Relaxed surfaces of ZrGe2O6 (P42/mnm)

Miller indices refer to the conventional cell with roughly a = 4.6 Å, c = 9.0 Å. A slab's termination, or an adsorbate's site, needn't be the most stable one. Unless it was free, the lattice is the bulk crystal's, which may come from another functional.

A (101) slab (12 Ge, 36 O and 6 Zr atoms), relaxed in r2SCAN:
54
Lattice="4.5835 0 0 0 10.0854 0 0 0 26.2867" pbc="T T F"
O 1.805 1.681 7.372
O 0.487 6.724 7.372
O 3.727 3.87 7.597
O 3.148 8.913 7.597
Ge 2.369 0.237 8.133
Ge 4.506 5.28 8.133
Zr 2.351 2.971 8.831
Zr 4.525 8.013 8.831
O 1.357 4.764 9.046
O 0.935 9.807 9.046
O 3.368 1.175 9.301
O 3.508 6.217 9.301
O 0.912 2.27 10.34
O 1.38 7.313 10.34
Ge 0.033 0.557 10.526
O 3.263 3.928 10.55
Ge 2.259 5.6 10.526
O 3.612 8.97 10.55
O 0.927 4.892 11.594
O 1.364 9.934 11.594
Ge 0.027 3.231 11.743
Ge 2.265 8.273 11.743
O 3.824 1.526 11.901
O 3.051 6.568 11.901
Zr 2.292 0.876 13.143
O 1.382 2.735 13.067
Zr 0 5.919 13.143
O 0.91 7.778 13.067
O 3.673 4.06 13.22
O 3.202 9.103 13.22
O 0.759 0.227 14.385
O 1.533 5.27 14.385
Ge 2.319 3.565 14.543
Ge 4.557 8.608 14.543
O 3.219 1.904 14.692
O 3.656 6.947 14.692
O 0.972 2.868 15.737
O 1.32 7.911 15.737
Ge 4.551 1.196 15.76
Ge 2.325 6.239 15.76
O 3.204 4.525 15.947
O 3.672 9.568 15.947
O 1.216 0.578 16.985
O 1.076 5.621 16.985
O 3.648 2.032 17.24
O 3.227 7.074 17.24
Zr 0.059 3.825 17.456
Zr 2.233 8.868 17.456
Ge 2.214 1.516 18.153
Ge 0.077 6.558 18.153
O 1.435 2.926 18.69
O 0.856 7.968 18.69
O 2.779 0.072 18.915
O 4.097 5.114 18.915

A (001) slab (8 Ge, 24 O and 4 Zr atoms), relaxed in r2SCAN:
36
Lattice="4.5835 0 0 0 4.5835 0 0 0 31.6892" pbc="T T F"
O 1.181 1.181 7.474
O 3.403 3.403 7.474
Ge 0 0 7.939
Zr 2.292 2.292 8.875
O 3.717 0.867 9.247
O 0.867 3.717 9.247
O 1.379 1.379 10.644
O 3.205 3.205 10.644
Ge 0 0 10.724
O 3.655 0.928 12.029
Ge 2.292 2.292 12.021
O 0.928 3.655 12.029
O 1.466 1.466 13.568
O 3.117 3.117 13.568
Zr 0 0 13.655
Ge 2.292 2.292 15.052
O 3.644 0.94 15.225
O 0.94 3.644 15.225
O 1.352 1.352 16.464
O 3.231 3.231 16.464
Ge 0 0 16.637
Zr 2.292 2.292 18.034
O 3.758 0.825 18.121
O 0.825 3.758 18.121
Ge 0 0 19.668
O 1.364 1.364 19.66
O 3.22 3.22 19.66
O 3.67 0.913 21.045
Ge 2.292 2.292 20.965
O 0.913 3.67 21.045
O 1.425 1.425 22.442
O 3.158 3.158 22.442
Zr 0 0 22.814
Ge 2.292 2.292 23.75
O 3.472 1.111 24.215
O 1.111 3.472 24.215
